Relaxed surfaces of ZnWO4 (P-43m)

Miller indices refer to the conventional cell with roughly a = 4.3 Å. A slab's termination, or an adsorbate's site, needn't be the most stable one. Unless it was free, the lattice is the bulk crystal's, which may come from another functional.

A (100) slab (32 O, 8 W and 8 Zn atoms), relaxed in r2SCAN:
48
Lattice="4.2911 0 0 0 8.5823 0 0 0 31.9046" pbc="T T F"
O 3.059 1.308 8.252
O 1.232 7.274 8.252
O 1.108 3.303 8.648
O 3.183 5.28 8.648
Zn 0 0 8.718
W 2.124 2.225 9.49
W 2.167 6.357 9.49
O 1.005 0.986 10.287
O 3.286 7.597 10.287
O 3.134 3.091 10.678
O 1.157 5.491 10.678
Zn 0 4.291 11.621
Zn 0 0 11.7
O 3.135 1.075 12.785
O 1.086 3.122 12.775
O 3.205 5.46 12.775
O 1.156 7.507 12.785
W 2.132 2.13 13.806
W 2.159 6.452 13.806
O 3.16 3.174 14.81
O 1.131 5.409 14.81
O 1.111 1.122 14.852
O 3.18 7.46 14.852
Zn 0 4.291 15.923
Zn 0 0 15.982
O 3.16 1.117 17.095
O 1.111 3.169 17.052
O 3.18 5.414 17.052
O 1.131 7.465 17.095
W 2.132 2.161 18.098
W 2.159 6.422 18.098
O 1.086 1.169 19.13
O 3.135 3.216 19.119
O 1.156 5.366 19.119
O 3.205 7.413 19.13
Zn 0 4.291 20.205
Zn 0 0 20.283
O 3.134 1.2 21.226
O 1.157 7.383 21.226
O 1.005 3.306 21.618
O 3.286 5.277 21.618
W 2.124 2.066 22.415
W 2.167 6.517 22.415
Zn 0 4.291 23.187
O 1.108 0.988 23.257
O 3.183 7.594 23.257
O 3.059 2.983 23.653
O 1.232 5.599 23.653

A (100) slab (16 O, 4 W and 4 Zn atoms), relaxed in r2SCAN with the first 12 atoms held:
24
Lattice="4.2911 0 0 0 4.2911 0 0 0 30.784" pbc="T T F"
Zn 0 0 11.661
O 1.121 1.121 12.782
O 3.171 3.171 12.782
W 2.146 2.146 13.807
O 3.171 1.121 14.832
O 1.121 3.171 14.832
Zn 0 0 15.952
O 1.121 1.121 17.073
O 3.171 3.171 17.073
W 2.146 2.146 18.098
O 3.171 1.121 19.123
O 1.121 3.171 19.123
Zn 0 0 7.369
O 1.14 1.14 8.41
O 3.151 3.151 8.41
W 2.146 2.146 9.489
O 3.182 1.109 10.479
O 1.109 3.182 10.479
Zn 0 0 20.308
O 1.11 1.11 21.367
O 3.181 3.181 21.367
W 2.146 2.146 22.425
O 3.155 1.136 23.441
O 1.136 3.155 23.441

A (110) slab (20 O, 5 W and 5 Zn atoms), relaxed in r2SCAN:
30
Lattice="4.2911 0 0 0 6.0686 0 0 0 29.7763" pbc="T T F"
O 1.141 0 7.379
W 2.162 0 8.748
O 3.169 1.487 8.701
O 3.169 4.582 8.701
Zn 4.052 3.034 9.154
O 1.138 0 10.234
O 1.177 3.034 10.406
Zn 0.045 0 11.791
O 3.206 1.599 11.857
W 2.164 3.034 11.887
O 3.206 4.47 11.857
O 1.131 3.034 13.327
O 1.116 0 13.435
W 2.137 0 14.888
O 3.161 1.451 14.888
Zn 4.274 3.034 14.888
O 3.161 4.617 14.888
O 1.116 0 16.342
O 1.131 3.034 16.45
O 3.206 1.599 17.919
W 2.164 3.034 17.89
O 3.206 4.47 17.919
Zn 0.045 0 17.985
O 1.177 3.034 19.37
O 1.138 0 19.542
Zn 4.052 3.034 20.623
W 2.162 0 21.028
O 3.169 1.487 21.075
O 3.169 4.582 21.075
O 1.141 0 22.397

A (211) slab (24 O, 6 W and 6 Zn atoms), relaxed in r2SCAN with the first 18 atoms held:
36
Lattice="6.0686 0 0 0 7.4325 0 0 0 26.01" pbc="T T F"
Zn 3.034 0 10.796
O 3.034 1.941 10.796
W 3.034 3.716 10.796
O 0 1.831 10.874
O 1.585 4.308 11.633
O 4.484 4.308 11.633
W 0 1.239 12.548
Zn 0 4.955 12.548
O 0 6.896 12.548
O 3.034 6.786 12.626
O 1.45 1.831 13.384
O 4.619 1.831 13.384
Zn 3.034 2.477 14.299
O 3.034 4.418 14.299
W 3.034 6.194 14.299
O 0 4.308 14.377
O 1.585 6.786 15.136
O 4.484 6.786 15.136
O 0.004 7.326 7.506
O 0 4.637 8.647
W 0 6.449 8.969
O 3.033 4.215 9.153
Zn 0.002 3.341 9.861
O 1.447 6.868 9.929
O 4.619 6.871 9.924
O 0.157 2.016 15.956
Zn 0.087 0.061 16.08
O 3.173 1.737 16.083
W 0.015 3.756 16.062
O 1.44 4.339 16.926
O 4.639 4.287 16.986
Zn 3.057 5.114 17.512
O 5.236 0.326 17.738
W 3.545 0.927 17.651
O 2.531 6.865 17.922
O 3.266 2.071 18.901

A (311) slab (32 O, 8 W and 8 Zn atoms), relaxed in r2SCAN with the first 24 atoms held:
48
Lattice="6.0686 0 0 3.0343 10.0636 0 0 0 26.2692" pbc="T T F"
Zn 6.069 9.149 10.856
O 4.619 5.926 11.136
O 7.518 5.926 11.136
O 3.034 0.996 11.194
O 6.069 0.874 11.251
W 3.034 2.745 11.503
Zn 3.034 6.404 12.15
O 1.585 3.182 12.43
O 4.484 3.182 12.43
O 6.069 8.193 12.545
O 3.034 8.315 12.488
W 0 0 12.797
Zn 6.069 3.66 13.444
O 1.45 0.437 13.724
O 4.619 0.437 13.724
O 3.034 5.449 13.839
O 6.069 5.571 13.782
W 6.069 7.319 14.091
Zn 3.034 0.915 14.737
O 4.619 7.756 15.018
O 7.518 7.756 15.018
O 6.069 2.704 15.133
O 3.034 2.826 15.075
W 3.034 4.574 15.384
O 3.031 7.826 7.644
O 6.056 0.572 8.271
O 6.069 6.336 8.705
W 3.032 8.929 8.938
Zn 6.061 1.978 9.392
O 6.069 3.695 9.851
O 3.036 3.514 9.967
O 4.49 8.69 9.956
O 7.65 8.679 9.965
W 6.069 5.476 10.171
Zn 3.062 8.475 15.758
O 0.325 0.22 16.4
O 1.61 5.037 16.38
O 4.455 4.954 16.391
O 6.306 10.005 16.46
W 6.235 1.935 16.706
Zn 6.049 5.819 16.756
O 4.815 2.24 17.749
O 1.596 2.412 17.698
O 8.361 8.267 17.669
O 5.674 7.358 17.805
W 6.698 8.826 17.765
Zn 3.144 1.507 18.151
O 6.433 9.887 19.182
